Relaxed structures: YOI on GeI2

In the stack, the two sheets are strained by up to about 3% to share a cell.

The stack (Ge12I48O24Y24), relaxed in r2SCAN+rVV10:
108
Lattice="12.5385 0 0 -4.5879 14.7644 0 0 0 27.2974" pbc="T T F"
I 2.077 1.239 6.994
I 6.258 1.244 6.995
I 10.434 1.244 6.996
I -0.117 4.934 6.995
I 4.064 4.937 6.995
I 8.241 4.938 6.996
I -2.312 8.626 6.997
I 1.869 8.626 6.997
I 6.045 8.629 6.997
I -0.322 12.312 6.997
I 3.856 12.317 6.998
I 8.035 12.316 6.998
Ge 4.177 0 8.75
Ge 12.537 0.001 8.744
Ge 1.984 3.695 8.74
Ge 6.167 3.688 8.749
Ge 10.346 3.694 8.745
Ge -0.203 7.386 8.746
Ge 3.978 7.382 8.747
Ge 8.157 7.375 8.749
Ge 8.359 0.003 8.753
Ge -2.395 11.069 8.75
Ge 1.786 11.078 8.754
Ge 5.965 11.071 8.751
I 4.102 2.434 10.485
I -0.082 2.456 10.472
I 8.274 2.453 10.503
I 1.893 6.125 10.485
I 6.075 6.136 10.509
I 10.246 6.146 10.486
I -0.295 9.825 10.505
I 3.887 9.825 10.521
I 8.062 9.835 10.514
I -2.471 13.526 10.496
I 1.706 13.516 10.512
I 5.882 13.529 10.514
I 8.477 0.777 14.307
I -0.267 2.006 14.343
I 3.524 3.258 14.328
I 7.334 4.475 14.301
I -1.395 5.699 14.327
I 2.394 6.949 14.331
I 6.185 8.171 14.302
I -2.552 9.393 14.304
I 1.246 10.634 14.307
I 5.035 11.855 14.307
I -3.717 13.083 14.318
I 0.083 14.325 14.304
Y 2.208 0.784 16.219
Y 6.006 2.015 16.215
Y 9.802 3.246 16.218
Y 1.062 4.477 16.221
Y 4.859 5.708 16.216
Y 8.655 6.939 16.215
Y -0.085 8.168 16.217
Y 3.712 9.399 16.215
Y 7.508 10.629 16.214
Y -1.232 11.858 16.215
Y 2.566 13.088 16.214
Y 6.361 14.318 16.217
O 0.311 0.169 17.286
O 6.579 0.169 17.32
O 4.108 1.4 17.283
O 10.375 1.401 17.322
O 1.635 2.63 17.325
O 7.904 2.63 17.282
O -0.837 3.861 17.287
O 5.433 3.861 17.32
O 2.961 5.092 17.286
O 9.229 5.093 17.319
O 0.488 6.323 17.324
O 6.758 6.322 17.282
O -1.984 7.553 17.283
O 4.287 7.553 17.322
O 1.813 8.784 17.285
O 8.082 8.783 17.319
O -0.659 10.013 17.321
O 5.611 10.012 17.283
O -3.13 11.242 17.283
O 3.138 11.243 17.321
O 0.666 12.475 17.282
O 6.935 12.474 17.321
O -1.806 13.703 17.321
O 4.463 13.703 17.283
Y 8.478 0.785 18.389
Y -0.264 2.015 18.39
Y 3.534 3.246 18.389
Y 7.331 4.477 18.389
Y -1.411 5.707 18.389
Y 2.387 6.938 18.389
Y 6.184 8.168 18.389
Y -2.558 9.398 18.389
Y 1.24 10.629 18.389
Y 5.037 11.858 18.389
Y -3.705 13.088 18.39
Y 0.093 14.319 18.389
I 2.209 0.785 20.292
I 6.005 2.016 20.292
I 9.802 3.246 20.292
I 1.062 4.477 20.293
I 4.859 5.707 20.292
I 8.656 6.937 20.291
I -0.085 8.168 20.292
I 3.711 9.398 20.292
I 7.509 10.628 20.292
I -1.232 11.859 20.292
I 2.564 13.089 20.292
I 6.362 14.319 20.292
